Relaxed structures from a DFT study of Pt on Si's site next to interstitial H in Si (Fd-3m)

They can include metastable forms and reference structures, such as a clean host or a free molecule. Learned potentials proposed many of the starting structures, and made any amorphous part.

A periodic cell (HPtSi215, net moment 1 μB), relaxed in HSE06:
217
Lattice="16.3327 0 0 0 0 16.3327 0 -16.3327 0" pbc="T T T"
Si 6.159 -15.679 0.649
Si 0.68 -15.65 0.68
Si 11.579 -15.641 0.654
Si 3.414 -12.942 0.677
Si 8.85 -12.93 0.678
Si 14.295 -12.924 0.68
Si 0.675 -10.215 0.683
Si 6.124 -10.208 0.681
Si 11.567 -10.205 0.682
Si 3.376 -7.51 0.686
Si 8.841 -7.483 0.686
Si 14.28 -7.476 0.686
Si 0.676 -4.763 0.683
Si 6.072 -4.805 0.654
Si 11.548 -4.731 0.685
Pt 8.85 -2.175 0.678
Si 3.399 -2.044 0.679
Si 14.289 -2.036 0.684
H 8.004 -3.26 1.523
Si 4.786 -14.314 2.034
Si 10.226 -14.289 2.027
Si 15.654 -14.288 2.041
Si 2.05 -11.575 2.04
Si 7.49 -11.57 2.038
Si 12.931 -11.566 2.041
Si 4.765 -8.847 2.043
Si 10.207 -8.845 2.044
Si 15.648 -8.845 2.044
Si 2.035 -6.127 2.044
Si 7.489 -6.11 2.039
Si 4.757 -3.414 2.033
Si 15.65 -3.4 2.042
Si 2.04 -0.682 2.039
Si 7.518 -0.732 2.007
Si 12.929 -0.666 2.033
Si 12.915 -6.11 2.053
Si 10.231 -3.412 2.164
Si 3.413 -15.662 3.395
Si 8.878 -15.68 3.367
Si 14.293 -15.649 3.402
Si 0.687 -12.933 3.402
Si 6.134 -12.941 3.394
Si 11.571 -12.928 3.402
Si 3.408 -10.213 3.403
Si 8.846 -10.208 3.403
Si 14.293 -10.21 3.405
Si 0.678 -7.488 3.407
Si 6.128 -7.478 3.399
Si 11.567 -7.489 3.411
Si 3.399 -4.766 3.404
Si 14.293 -4.761 3.408
Si 6.143 -2.059 3.384
Si 0.68 -2.041 3.403
Si 11.61 -2.023 3.437
Si 8.874 -4.805 3.455
Si 7.493 -14.315 4.741
Si 2.05 -14.297 4.758
Si 12.932 -14.289 4.763
Si 4.768 -11.58 4.759
Si 10.209 -11.569 4.763
Si 15.657 -11.571 4.763
Si 2.044 -8.851 4.763
Si 12.933 -8.85 4.767
Si 7.484 -8.847 4.763
Si 10.215 -6.165 4.81
Si 4.763 -6.125 4.764
Si 15.65 -6.128 4.768
Si 2.039 -3.406 4.764
Si 7.495 -3.414 4.769
Si 12.95 -3.408 4.789
Si 4.773 -0.692 4.754
Si 10.217 -0.681 4.775
Si 15.652 -0.68 4.764
Si 0.686 -15.654 6.121
Si 6.132 -15.662 6.114
Si 11.573 -15.646 6.131
Si 3.406 -12.935 6.122
Si 8.851 -12.942 6.113
Si 14.294 -12.93 6.125
Si 0.682 -10.209 6.125
Si 6.125 -10.213 6.12
Si 11.568 -10.209 6.128
Si 3.403 -7.488 6.124
Si 14.288 -7.486 6.13
Si 0.679 -4.765 6.128
Si 6.124 -4.766 6.128
Si 11.571 -4.767 6.137
Si 3.407 -2.049 6.121
Si 8.849 -2.044 6.128
Si 14.303 -2.038 6.14
Si 8.841 -7.51 6.152
Si 4.77 -14.297 7.477
Si 10.21 -14.288 7.489
Si 15.657 -14.292 7.483
Si 2.044 -11.571 7.483
Si 7.487 -11.576 7.478
Si 12.933 -11.568 7.486
Si 4.764 -8.851 7.484
Si 10.209 -8.859 7.503
Si 15.653 -8.847 7.487
Si 2.041 -6.127 7.486
Si 7.484 -6.127 7.492
Si 12.931 -6.125 7.497
Si 4.764 -3.406 7.489
Si 10.209 -3.403 7.492
Si 15.655 -3.404 7.495
Si 2.046 -0.682 7.482
Si 7.489 -0.682 7.487
Si 12.932 -0.679 7.491
Si 3.407 -15.654 8.841
Si 8.848 -15.651 8.848
Si 14.294 -15.648 8.847
Si 0.682 -12.929 8.846
Si 6.126 -12.933 8.84
Si 11.57 -12.924 8.849
Si 3.402 -10.209 8.846
Si 14.29 -10.205 8.849
Si 0.678 -7.484 8.849
Si 6.121 -7.488 8.849
Si 3.4 -4.765 8.849
Si 0.681 -2.039 8.847
Si 6.124 -2.041 8.847
Si 8.845 -10.215 8.853
Si 11.565 -7.483 8.857
Si 8.845 -4.763 8.851
Si 14.288 -4.761 8.856
Si 11.569 -2.039 8.851
Si 2.045 -14.292 10.203
Si 7.486 -14.288 10.206
Si 12.933 -14.286 10.206
Si 4.765 -11.571 10.203
Si 10.208 -11.565 10.212
Si 15.653 -11.567 10.207
Si 2.04 -8.847 10.207
Si 7.483 -8.844 10.213
Si 12.929 -8.843 10.212
Si 4.76 -6.128 10.21
Si 10.204 -6.118 10.218
Si 15.648 -6.124 10.212
Si 2.032 -3.404 10.205
Si 7.485 -3.4 10.21
Si 12.925 -3.398 10.217
Si 4.764 -0.68 10.208
Si 10.209 -0.676 10.211
Si 15.651 -0.679 10.209
Si 0.681 -15.648 11.566
Si 6.126 -15.649 11.568
Si 11.572 -15.644 11.566
Si 3.403 -12.93 11.566
Si 8.847 -12.924 11.565
Si 14.29 -12.924 11.57
Si 0.678 -10.205 11.57
Si 6.122 -10.21 11.567
Si 11.566 -10.199 11.573
Si 3.397 -7.486 11.572
Si 8.841 -7.475 11.58
Si 14.285 -7.48 11.575
Si 0.672 -4.761 11.572
Si 6.119 -4.761 11.568
Si 11.559 -4.752 11.583
Si 3.388 -2.038 11.557
Si 8.844 -2.036 11.571
Si 14.286 -2.035 11.574
Si 4.764 -14.289 12.928
Si 10.212 -14.277 12.919
Si 15.654 -14.286 12.927
Si 2.041 -11.568 12.927
Si 7.486 -11.566 12.929
Si 12.929 -11.56 12.931
Si 4.761 -8.85 12.927
Si 10.204 -8.837 12.937
Si 15.648 -8.843 12.931
Si 2.03 -6.125 12.929
Si 7.474 -6.109 12.946
Si 12.923 -6.116 12.937
Si 4.738 -3.407 12.911
Si 10.206 -3.378 12.948
Si 15.643 -3.398 12.934
Si 2.037 -0.678 12.928
Si 7.494 -0.666 12.932
Si 12.925 -0.67 12.936
Si 3.396 -15.646 14.287
Si 8.874 -15.641 14.282
Si 14.294 -15.644 14.288
Si 0.679 -12.924 14.29
Si 6.125 -12.928 14.289
Si 11.572 -12.923 14.288
Si 3.399 -10.209 14.292
Si 8.845 -10.205 14.293
Si 14.287 -10.199 14.294
Si 0.671 -7.483 14.295
Si 6.117 -7.489 14.293
Si 11.56 -7.47 14.3
Si 3.391 -4.767 14.289
Si 14.278 -4.752 14.301
Si 8.842 -4.73 14.314
Si 0.676 -2.039 14.291
Si 6.09 -2.023 14.25
Si 11.547 -2.002 14.313
Si 7.5 -14.289 15.634
Si 12.941 -14.277 15.648
Si 4.718 -6.165 15.645
Si 7.362 -3.41 15.631
Si 4.751 -0.681 15.643
Si 2.038 -14.288 15.65
Si 4.764 -11.569 15.651
Si 10.209 -11.566 15.651
Si 15.649 -11.565 15.652
Si 2.025 -8.858 15.651
Si 7.484 -8.845 15.654
Si 12.923 -8.837 15.656
Si 10.194 -6.108 15.666
Si 15.642 -6.118 15.656
Si 2.035 -3.403 15.651
Si 12.913 -3.379 15.654
Si 10.153 -0.671 15.707
Si 15.649 -0.676 15.652

A periodic cell (HPtSi215, charge +1), relaxed in HSE06:
217
Lattice="16.3327 0 0 0 0 16.3327 0 -16.3327 0" pbc="T T T"
Pt 14.455 -1.994 0.632
Si 6.123 -15.655 0.678
Si 11.607 -15.673 0.661
Si 0.656 -15.645 0.698
Si 3.394 -12.936 0.678
Si 8.855 -12.94 0.672
Si 14.289 -12.916 0.671
Si 0.684 -10.206 0.68
Si 6.128 -10.211 0.68
Si 11.564 -10.208 0.68
Si 3.4 -7.483 0.684
Si 8.852 -7.478 0.687
Si 14.29 -7.496 0.687
Si 0.653 -4.764 0.709
Si 6.122 -4.761 0.683
Si 11.595 -4.763 0.719
Si 3.393 -2.042 0.68
Si 8.852 -2.042 0.681
Si 4.753 -14.302 2.036
Si 10.228 -14.303 2.033
Si 15.64 -14.272 2.042
Si 2.042 -11.57 2.04
Si 7.488 -11.582 2.038
Si 12.928 -11.565 2.039
Si 10.201 -8.853 2.043
Si 15.655 -8.852 2.046
Si 4.765 -8.849 2.043
Si 7.482 -6.124 2.043
Si 4.757 -3.404 2.042
Si 10.202 -3.409 2.047
Si 2.01 -0.705 2.038
Si 7.485 -0.685 2.038
Si 12.954 -0.729 2.025
Si 12.933 -6.153 2.066
Si 2.037 -6.128 2.056
Si 15.55 -3.466 2.105
Si 3.383 -15.664 3.392
Si 8.86 -15.662 3.389
Si 14.32 -15.679 3.39
Si 0.683 -12.927 3.405
Si 6.122 -12.942 3.395
Si 11.574 -12.936 3.394
Si 3.408 -10.215 3.402
Si 8.842 -10.218 3.401
Si 14.291 -10.21 3.404
Si 0.684 -7.499 3.412
Si 6.126 -7.49 3.405
Si 11.557 -7.503 3.414
Si 3.404 -4.769 3.407
Si 8.842 -4.77 3.409
Si 0.653 -2.07 3.403
Si 11.595 -2.08 3.401
Si 6.122 -2.044 3.399
Si 14.281 -4.839 3.477
Si 12.924 -14.309 4.749
Si 2.039 -14.296 4.76
Si 7.492 -14.3 4.752
Si 4.769 -11.576 4.76
Si 10.208 -11.576 4.76
Si 15.652 -11.57 4.763
Si 2.049 -8.857 4.766
Si 7.486 -8.852 4.765
Si 12.929 -8.856 4.769
Si 15.666 -6.167 4.806
Si 4.766 -6.129 4.768
Si 10.204 -6.13 4.769
Si 2.037 -3.417 4.766
Si 7.482 -3.405 4.763
Si 12.933 -3.427 4.791
Si 4.755 -0.685 4.754
Si 10.222 -0.685 4.752
Si 15.659 -0.697 4.775
Si 0.684 -15.655 6.127
Si 6.125 -15.658 6.111
Si 11.571 -15.66 6.121
Si 3.406 -12.934 6.119
Si 8.844 -12.935 6.117
Si 14.295 -12.942 6.113
Si 0.682 -10.212 6.125
Si 6.125 -10.212 6.124
Si 11.566 -10.215 6.124
Si 3.405 -7.489 6.128
Si 8.844 -7.491 6.129
Si 14.286 -7.505 6.144
Si 0.684 -4.773 6.138
Si 6.126 -4.766 6.129
Si 11.557 -4.775 6.142
Si 3.4 -2.046 6.122
Si 8.852 -2.048 6.116
Si 14.29 -2.049 6.134
Si 4.772 -14.292 7.475
Si 10.204 -14.293 7.477
Si 15.653 -14.293 7.481
Si 2.047 -11.571 7.48
Si 7.488 -11.571 7.483
Si 12.929 -11.575 7.478
Si 4.766 -8.849 7.487
Si 10.209 -8.849 7.488
Si 15.657 -8.85 7.488
Si 2.049 -6.128 7.495
Si 7.486 -6.126 7.491
Si 12.929 -6.131 7.494
Si 4.765 -3.404 7.488
Si 10.201 -3.405 7.492
Si 15.655 -3.407 7.491
Si 2.046 -0.683 7.484
Si 7.486 -0.682 7.476
Si 12.929 -0.684 7.488
Si 3.413 -15.652 8.836
Si 8.842 -15.652 8.839
Si 14.289 -15.649 8.841
Si 0.682 -12.926 8.837
Si 6.126 -12.93 8.843
Si 11.563 -12.93 8.838
Si 3.403 -10.208 8.846
Si 8.846 -10.208 8.846
Si 14.288 -10.195 8.834
Si 14.291 -4.765 8.849
Si 0.684 -2.042 8.845
Si 6.128 -2.042 8.849
Si 11.564 -2.041 8.846
Si 0.682 -7.487 8.85
Si 6.125 -7.486 8.85
Si 11.566 -7.485 8.854
Si 3.408 -4.763 8.853
Si 8.842 -4.762 8.856
Si 2.056 -14.285 10.19
Si 7.485 -14.29 10.205
Si 12.928 -14.284 10.195
Si 4.768 -11.566 10.205
Si 10.208 -11.567 10.205
Si 15.659 -11.537 10.176
Si 2.047 -8.842 10.21
Si 7.488 -8.844 10.209
Si 12.929 -8.839 10.214
Si 4.769 -6.121 10.215
Si 10.208 -6.121 10.215
Si 15.652 -6.124 10.208
Si 2.042 -3.401 10.209
Si 7.488 -3.4 10.22
Si 12.928 -3.401 10.203
Si 4.763 -0.677 10.21
Si 10.204 -0.677 10.202
Si 15.655 -0.675 10.197
Si 0.686 -15.638 11.543
Si 14.279 -12.872 11.511
Si 6.126 -15.651 11.569
Si 11.562 -15.643 11.557
Si 3.406 -12.926 11.564
Si 8.845 -12.927 11.565
Si 0.682 -10.199 11.565
Si 6.126 -10.204 11.568
Si 11.563 -10.199 11.569
Si 3.406 -7.48 11.573
Si 8.844 -7.478 11.573
Si 14.295 -7.474 11.58
Si 0.683 -4.767 11.566
Si 6.122 -4.756 11.581
Si 11.574 -4.756 11.574
Si 3.394 -2.04 11.574
Si 8.855 -2.033 11.578
Si 14.289 -2.032 11.554
Si 15.684 -14.187 12.826
Si 4.763 -14.288 12.927
Si 10.205 -14.287 12.926
Si 2.056 -11.551 12.924
Si 7.485 -11.566 12.929
Si 12.928 -11.557 12.923
Si 4.772 -8.837 12.931
Si 10.204 -8.839 12.931
Si 15.653 -8.843 12.931
Si 2.039 -6.122 12.935
Si 7.492 -6.113 12.938
Si 12.924 -6.11 12.948
Si 4.753 -3.397 12.941
Si 10.228 -3.394 12.942
Si 15.64 -3.403 12.911
Si 2.028 -0.662 12.93
Si 7.485 -0.679 12.933
Si 12.941 -0.658 12.91
Si 14.303 -15.503 14.141
Si 3.4 -15.652 14.291
Si 8.85 -15.65 14.289
Si 0.686 -12.905 14.277
Si 6.126 -12.931 14.29
Si 11.562 -12.918 14.282
Si 3.413 -10.198 14.29
Si 8.842 -10.201 14.291
Si 14.289 -10.202 14.288
Si 0.684 -7.488 14.294
Si 6.125 -7.472 14.296
Si 11.571 -7.483 14.299
Si 3.383 -4.753 14.302
Si 8.86 -4.751 14.301
Si 14.32 -4.752 14.318
Si 0.656 -2.06 14.283
Si 6.123 -2.04 14.294
Si 11.607 -2.022 14.312
Si 15.639 -0.507 15.478
Si 2.028 -14.291 15.634
Si 12.941 -14.271 15.629
Si 4.763 -11.571 15.649
Si 10.204 -11.564 15.648
Si 15.655 -11.558 15.647
Si 7.485 -14.295 15.65
Si 2.046 -8.845 15.655
Si 7.486 -8.838 15.653
Si 12.929 -8.849 15.655
Si 4.755 -6.116 15.657
Si 10.222 -6.113 15.656
Si 15.659 -6.136 15.668
Si 2.01 -3.399 15.677
Si 7.485 -3.399 15.656
Si 12.954 -3.386 15.701
Si 4.758 -0.682 15.654
Si 10.212 -0.68 15.651
H 13.914 -0.882 15.853

A periodic cell (HPtSi215, charge -1), relaxed in HSE06:
217
Lattice="16.3327 0 0 0 0 16.3327 0 -16.3327 0" pbc="T T T"
Si 6.125 -15.654 0.668
Si 11.571 -15.656 0.683
Si 0.685 -15.648 0.691
Si 3.403 -12.931 0.671
Si 8.849 -12.935 0.677
Si 14.296 -12.925 0.685
Si 0.679 -10.208 0.669
Si 6.123 -10.211 0.68
Si 11.568 -10.216 0.675
Si 3.399 -7.484 0.678
Si 8.841 -7.492 0.681
Si 14.284 -7.503 0.696
Si 0.678 -4.763 0.685
Si 6.118 -4.765 0.676
Si 11.55 -4.783 0.712
Si 3.41 -2.037 0.688
Si 8.833 -2.049 0.693
Si 14.288 -2.046 0.692
Si 4.769 -14.29 2.031
Si 10.21 -14.293 2.041
Si 15.656 -14.285 2.047
Si 2.044 -11.565 2.032
Si 7.488 -11.572 2.039
Si 12.932 -11.567 2.042
Si 10.206 -8.855 2.039
Si 15.653 -8.854 2.043
Si 4.762 -8.846 2.039
Si 2.041 -6.123 2.043
Si 7.478 -6.127 2.039
Si 4.767 -3.402 2.045
Si 15.651 -3.405 2.049
Si 2.048 -0.677 2.048
Si 7.48 -0.681 2.04
Si 12.928 -0.683 2.049
Si 12.924 -6.14 2.058
Si 10.193 -3.409 2.058
Si 8.847 -15.654 3.399
Si 3.414 -15.647 3.4
Si 14.292 -15.65 3.404
Si 0.685 -12.919 3.4
Si 6.127 -12.932 3.4
Si 11.571 -12.931 3.402
Si 3.401 -10.206 3.401
Si 8.847 -10.212 3.404
Si 14.29 -10.203 3.4
Si 0.679 -7.486 3.4
Si 6.121 -7.486 3.405
Si 11.563 -7.5 3.413
Si 3.402 -4.762 3.403
Si 8.833 -4.77 3.413
Si 14.288 -4.768 3.407
Si 0.683 -2.04 3.404
Si 6.131 -2.043 3.401
Si 11.564 -2.045 3.407
Si 2.052 -14.281 4.755
Si 7.493 -14.29 4.762
Si 12.932 -14.288 4.765
Si 4.766 -11.567 4.76
Si 10.212 -11.571 4.766
Si 15.657 -11.549 4.753
Si 12.93 -8.854 4.773
Si 2.043 -8.84 4.763
Si 7.486 -8.847 4.764
Si 4.762 -6.121 4.767
Si 10.201 -6.132 4.766
Si 15.652 -6.128 4.766
Si 2.044 -3.4 4.766
Si 7.479 -3.403 4.773
Si 12.927 -3.405 4.766
Si 4.783 -0.676 4.754
Si 10.205 -0.681 4.765
Si 15.655 -0.677 4.762
Si 6.139 -15.651 6.126
Si 11.572 -15.657 6.123
Si 0.692 -15.641 6.109
Si 3.409 -12.924 6.126
Si 8.854 -12.933 6.128
Si 14.297 -12.904 6.101
Si 0.681 -10.194 6.127
Si 6.125 -10.207 6.126
Si 11.57 -10.215 6.136
Si 3.399 -7.479 6.129
Si 8.843 -7.489 6.132
Si 14.287 -7.485 6.128
Si 0.675 -4.759 6.125
Si 6.117 -4.762 6.136
Si 11.563 -4.77 6.122
Si 3.427 -2.035 6.104
Si 8.847 -2.045 6.127
Si 14.292 -2.04 6.12
Si 15.664 -14.252 7.444
Si 2.077 -0.668 7.447
Si 4.779 -14.285 7.483
Si 10.214 -14.298 7.49
Si 2.047 -11.554 7.483
Si 7.492 -11.568 7.485
Si 12.933 -11.578 7.495
Si 4.765 -8.84 7.485
Si 10.209 -8.849 7.492
Si 15.65 -8.838 7.494
Si 2.034 -6.118 7.491
Si 7.484 -6.123 7.492
Si 12.929 -6.121 7.485
Si 4.754 -3.399 7.496
Si 10.21 -3.404 7.484
Si 15.646 -3.401 7.486
Si 7.494 -0.683 7.493
Si 12.93 -0.685 7.484
Si 3.415 -15.641 8.837
Si 14.314 -15.617 8.776
Si 0.692 -12.917 8.836
Si 6.138 -12.927 8.85
Si 11.567 -7.481 8.849
Si 8.851 -4.765 8.849
Si 11.595 -2.078 8.847
Si 0.709 -2.015 8.783
Si 8.865 -15.664 8.859
Si 11.581 -12.953 8.861
Si 3.406 -10.194 8.85
Si 8.851 -10.212 8.852
Si 14.291 -10.207 8.852
Si 0.667 -7.467 8.86
Si 6.12 -7.481 8.853
Si 3.378 -4.75 8.863
Si 14.254 -4.735 8.85
Si 6.125 -2.042 8.852
Si 15.715 -0.605 10.074
Si 7.497 -14.299 10.21
Si 12.955 -14.329 10.207
Si 2.091 -14.242 10.197
Si 10.215 -11.581 10.209
Si 15.654 -11.573 10.207
Si 4.786 -11.546 10.205
Si 2.034 -8.835 10.21
Si 7.492 -8.84 10.209
Si 12.928 -8.843 10.211
Si 4.751 -6.116 10.21
Si 10.215 -6.118 10.218
Si 15.624 -6.094 10.205
Si 2.001 -3.376 10.21
Si 7.489 -3.404 10.211
Si 4.759 -0.679 10.207
Si 10.237 -0.708 10.203
Si 12.999 -3.328 10.27
Si 0.713 -15.619 11.482
Si 11.594 -4.739 11.536
Si 11.658 -15.758 11.58
Si 6.126 -15.655 11.569
Si 8.877 -12.961 11.574
Si 3.434 -12.899 11.565
Si 14.297 -12.945 11.566
Si 0.678 -10.206 11.569
Si 6.137 -10.196 11.571
Si 11.571 -10.212 11.57
Si 3.372 -7.456 11.576
Si 8.851 -7.482 11.568
Si 14.283 -7.474 11.573
Si 6.12 -4.762 11.57
Si 0.575 -4.675 11.584
Si 3.387 -2.035 11.567
Si 8.859 -2.049 11.572
Pt 14.428 -1.921 11.552
H 15.415 -0.953 12.376
Si 4.76 -14.295 12.927
Si 10.262 -14.348 12.92
Si 15.655 -14.331 12.905
Si 2.039 -11.572 12.927
Si 7.496 -11.585 12.926
Si 12.934 -11.58 12.924
Si 10.203 -8.853 12.93
Si 4.748 -8.836 12.926
Si 15.646 -8.843 12.926
Si 1.985 -6.072 12.922
Si 7.48 -6.129 12.93
Si 12.91 -6.119 12.93
Si 4.753 -3.399 12.925
Si 10.214 -3.423 12.929
Si 2 -0.68 12.906
Si 7.49 -0.687 12.926
Si 15.512 -3.355 13.045
Si 12.986 -0.823 13.028
Si 3.381 -15.664 14.272
Si 8.858 -15.665 14.287
Si 14.283 -15.672 14.307
Si 0.67 -12.951 14.273
Si 6.125 -12.937 14.287
Si 11.579 -12.947 14.287
Si 3.397 -10.208 14.288
Si 8.845 -10.217 14.29
Si 14.29 -10.212 14.286
Si 0.669 -7.476 14.289
Si 6.117 -7.488 14.29
Si 11.563 -7.49 14.289
Si 3.388 -4.755 14.289
Si 8.843 -4.77 14.289
Si 0.666 -2.056 14.314
Si 11.537 -2.078 14.342
Si 6.121 -2.043 14.286
Si 14.257 -4.805 14.351
Si 2.038 -14.295 15.646
Si 7.494 -14.295 15.643
Si 4.765 -11.569 15.646
Si 10.21 -11.581 15.644
Si 15.654 -11.577 15.641
Si 7.481 -8.852 15.649
Si 12.927 -8.851 15.649
Si 2.039 -8.84 15.644
Si 4.754 -6.124 15.644
Si 7.482 -3.406 15.649
Si 4.756 -0.679 15.64
Si 12.939 -14.291 15.663
Si 10.201 -6.132 15.656
Si 15.646 -6.146 15.682
Si 2.047 -3.396 15.669
Si 12.907 -3.427 15.699
Si 10.192 -0.688 15.676
Si 15.657 -0.678 15.674

A periodic cell (HPtSi215, net moment 1 μB), relaxed in HSE06:
217
Lattice="16.3327 0 0 0 0 16.3327 0 -16.3327 0" pbc="T T T"
Pt 14.299 -2.044 0.546
Si 6.129 -15.65 0.68
Si 11.592 -15.67 0.662
Si 0.726 -15.617 0.698
Si 3.419 -12.914 0.683
Si 8.855 -12.933 0.673
Si 14.297 -12.926 0.677
Si 0.685 -10.203 0.683
Si 6.13 -10.207 0.682
Si 11.573 -10.206 0.68
Si 3.402 -7.479 0.687
Si 8.837 -7.496 0.683
Si 14.292 -7.483 0.686
Si 6.125 -4.762 0.683
Si 11.539 -4.803 0.698
Si 0.663 -4.74 0.719
Si 3.405 -2.037 0.685
Si 8.848 -2.042 0.677
Si 4.768 -14.29 2.041
Si 10.222 -14.3 2.029
Si 15.666 -14.279 2.04
Si 2.048 -11.563 2.043
Si 7.495 -11.572 2.039
Si 12.938 -11.567 2.039
Si 4.767 -8.845 2.043
Si 10.212 -8.846 2.042
Si 15.657 -8.843 2.045
Si 7.485 -6.126 2.043
Si 4.765 -3.402 2.045
Si 10.2 -3.411 2.041
Si 7.489 -0.682 2.039
Si 12.967 -0.714 1.99
Si 2.04 -6.118 2.051
Si 12.943 -6.122 2.055
Si 15.602 -3.346 2.051
Si 2.044 -0.688 2.055
Si 3.408 -15.652 3.405
Si 8.862 -15.658 3.392
Si 14.327 -15.686 3.374
Si 0.689 -12.923 3.408
Si 6.135 -12.933 3.4
Si 11.581 -12.94 3.392
Si 3.41 -10.207 3.406
Si 8.855 -10.212 3.4
Si 14.296 -10.206 3.403
Si 0.688 -7.487 3.41
Si 6.129 -7.488 3.406
Si 11.575 -7.486 3.405
Si 3.41 -4.766 3.41
Si 8.845 -4.767 3.408
Si 14.322 -4.772 3.413
Si 0.695 -2.067 3.414
Si 11.607 -2.072 3.375
Si 6.128 -2.041 3.403
Si 12.942 -14.313 4.74
Si 10.235 -0.687 4.74
Si 2.048 -14.29 4.765
Si 7.499 -14.296 4.757
Si 4.773 -11.571 4.762
Si 10.218 -11.577 4.757
Si 15.658 -11.564 4.766
Si 7.493 -8.851 4.762
Si 2.049 -8.848 4.768
Si 12.935 -8.847 4.766
Si 4.77 -6.127 4.768
Si 10.213 -6.125 4.765
Si 15.661 -6.135 4.777
Si 2.057 -3.406 4.777
Si 7.487 -3.403 4.766
Si 12.949 -3.419 4.765
Si 4.77 -0.68 4.766
Si 15.674 -0.694 4.765
Si 0.687 -15.651 6.126
Si 6.136 -15.652 6.121
Si 11.582 -15.66 6.113
Si 3.41 -12.929 6.124
Si 8.854 -12.932 6.119
Si 14.299 -12.941 6.112
Si 0.686 -10.205 6.13
Si 6.13 -10.208 6.125
Si 11.574 -10.214 6.121
Si 3.406 -7.484 6.13
Si 8.851 -7.488 6.124
Si 14.296 -7.489 6.13
Si 0.688 -4.766 6.131
Si 6.127 -4.764 6.13
Si 11.573 -4.765 6.127
Si 3.411 -2.041 6.13
Si 8.863 -2.044 6.112
Si 14.298 -2.043 6.124
Si 4.773 -14.291 7.482
Si 10.217 -14.294 7.474
Si 15.658 -14.291 7.485
Si 2.049 -11.568 7.486
Si 7.493 -11.57 7.483
Si 12.936 -11.576 7.478
Si 10.213 -8.851 7.483
Si 4.769 -8.846 7.487
Si 15.657 -8.842 7.489
Si 2.045 -6.123 7.494
Si 7.49 -6.126 7.486
Si 12.935 -6.125 7.488
Si 4.765 -3.402 7.489
Si 10.213 -3.403 7.485
Si 15.658 -3.403 7.488
Si 2.047 -0.68 7.488
Si 7.498 -0.681 7.478
Si 12.938 -0.683 7.484
Si 8.856 -15.651 8.841
Si 14.295 -15.65 8.846
Si 3.409 -15.649 8.844
Si 0.684 -12.925 8.845
Si 6.13 -12.928 8.845
Si 11.573 -12.934 8.841
Si 3.406 -10.204 8.849
Si 8.851 -10.208 8.845
Si 14.293 -10.201 8.839
Si 6.127 -7.484 8.849
Si 11.571 -7.487 8.844
Si 8.848 -4.762 8.845
Si 14.294 -4.761 8.849
Si 0.683 -2.039 8.849
Si 6.123 -2.038 8.839
Si 11.573 -2.04 8.846
Si 0.682 -7.48 8.855
Si 3.403 -4.759 8.855
Si 2.049 -14.287 10.204
Si 7.492 -14.291 10.203
Si 12.933 -14.291 10.207
Si 4.769 -11.567 10.207
Si 10.213 -11.57 10.203
Si 15.657 -11.551 10.196
Si 2.045 -8.841 10.211
Si 7.489 -8.846 10.207
Si 12.932 -8.841 10.21
Si 4.764 -6.122 10.211
Si 10.209 -6.127 10.204
Si 15.653 -6.116 10.217
Si 2.039 -3.398 10.217
Si 7.473 -3.402 10.196
Si 12.932 -3.4 10.209
Si 4.764 -0.677 10.209
Si 10.213 -0.678 10.207
Si 15.655 -0.677 10.209
Si 14.29 -12.902 11.544
Si 8.824 -2.035 11.544
Si 11.577 -15.655 11.576
Si 0.684 -15.643 11.564
Si 6.127 -15.647 11.566
Si 3.404 -12.924 11.568
Si 8.852 -12.929 11.566
Si 0.681 -10.197 11.571
Si 6.127 -10.205 11.569
Si 11.57 -10.205 11.566
Si 3.401 -7.479 11.574
Si 8.846 -7.482 11.568
Si 14.29 -7.473 11.578
Si 0.676 -4.753 11.584
Si 6.119 -4.758 11.571
Si 11.565 -4.761 11.564
Si 3.396 -2.035 11.578
Si 14.29 -2.035 11.571
Si 4.766 -14.286 12.926
Si 10.212 -14.29 12.929
Si 15.664 -14.244 12.889
Si 2.047 -11.557 12.929
Si 7.49 -11.567 12.927
Si 12.932 -11.561 12.927
Si 4.764 -8.842 12.93
Si 10.208 -8.844 12.926
Si 15.653 -8.835 12.936
Si 2.039 -6.117 12.938
Si 7.479 -6.124 12.929
Si 12.923 -6.108 12.945
Si 4.758 -3.398 12.936
Si 10.166 -3.409 12.889
Si 15.643 -3.387 12.946
Si 2.031 -0.668 12.944
Si 7.484 -0.677 12.927
Si 12.937 -0.682 12.944
Si 14.322 -15.598 14.249
Si 11.52 -2.067 14.249
Si 3.409 -15.646 14.293
Si 8.848 -15.65 14.288
Si 0.687 -12.917 14.287
Si 6.127 -12.926 14.289
Si 11.572 -12.926 14.288
Si 3.404 -10.198 14.293
Si 8.848 -10.205 14.289
Si 14.293 -10.202 14.291
Si 0.675 -7.471 14.302
Si 6.12 -7.482 14.293
Si 11.568 -7.486 14.293
Si 3.394 -4.753 14.302
Si 8.839 -4.765 14.287
Si 14.291 -4.74 14.323
Si 0.664 -2.036 14.323
Si 6.125 -2.038 14.291
Si 2.065 -14.265 15.647
Si 7.487 -14.29 15.648
Si 12.943 -14.284 15.64
Si 4.771 -11.558 15.65
Si 10.212 -11.565 15.648
Si 7.481 -8.849 15.65
Si 10.187 -6.143 15.647
Si 12.811 -3.422 15.643
Si 10.206 -0.688 15.64
Si 15.679 -0.557 15.642
Si 15.658 -11.561 15.651
Si 2.041 -8.837 15.656
Si 12.934 -8.843 15.655
Si 4.759 -6.119 15.656
Si 15.654 -6.106 15.676
Si 2.028 -3.399 15.675
Si 7.484 -3.402 15.651
Si 4.766 -0.679 15.654
H 13.454 -1.2 15.79
